Relaxed point defects in OPb (P4/nmm)

Each is one defect in a periodic cell, named by the atoms that it adds and removes. Nearby atoms may have rearranged, and its site needn't be the most stable one. Unless it was free, the lattice is the bulk crystal's, which may come from another functional.

One O vacancy (O31Pb32), relaxed in r2SCAN:
63
Lattice="-7.9744 -7.9744 0 7.9744 -7.9744 0 0 23.9231 10.6662" pbc="T T T"
O 0 -11.978 0.032
O -1.988 -9.962 0
O 1.988 -9.962 0
O 0 -7.974 0
O -5.976 -5.976 0
O -1.988 -5.987 0
O 1.988 -5.987 0
O 5.976 -5.976 0
O -3.987 -3.987 0
O 0 -3.971 0.032
O 3.987 -3.987 0
O -1.998 -1.998 0
O 1.998 -1.998 0
Pb 0 -9.966 1.198
Pb -3.977 -5.992 1.181
Pb 0 -5.983 1.198
Pb 3.977 -5.992 1.181
Pb -3.997 -1.982 1.181
Pb 3.997 -1.982 1.181
Pb 0 -1.928 1.167
Pb 0 1.928 1.167
Pb -1.992 -3.955 4.142
Pb 1.992 -3.955 4.142
Pb -5.994 0 4.133
Pb 5.994 0 4.133
Pb -1.992 3.955 4.142
Pb 1.992 3.955 4.142
Pb -2.008 0 4.16
Pb 2.008 0 4.16
O 0 -3.957 5.333
O 0 0 5.327
O -5.997 2.01 5.307
O 5.997 2.01 5.307
O -3.987 3.987 5.333
O 0 3.957 5.333
O 3.987 3.987 5.333
O -1.978 5.965 5.307
O 1.978 5.965 5.307
O -3.957 7.974 5.334
O 0 7.974 5.339
O 3.957 7.974 5.334
O -2.01 1.978 5.359
O 2.01 1.978 5.359
O -5.965 5.997 5.359
O 5.965 5.997 5.359
Pb 0 1.98 6.533
Pb -3.955 5.983 6.524
Pb 0 5.966 6.506
Pb 3.955 5.983 6.524
Pb -3.955 9.966 6.524
Pb 0 9.982 6.506
Pb 3.955 9.966 6.524
Pb 0 13.968 6.533
Pb -1.928 7.974 9.5
Pb 1.928 7.974 9.5
Pb -5.992 11.952 9.486
Pb -1.982 11.971 9.486
Pb 1.982 11.971 9.486
Pb 5.992 11.952 9.486
Pb -1.991 15.949 9.468
Pb 1.991 15.949 9.468
O -4.004 15.949 10.634
O 4.004 15.949 10.634
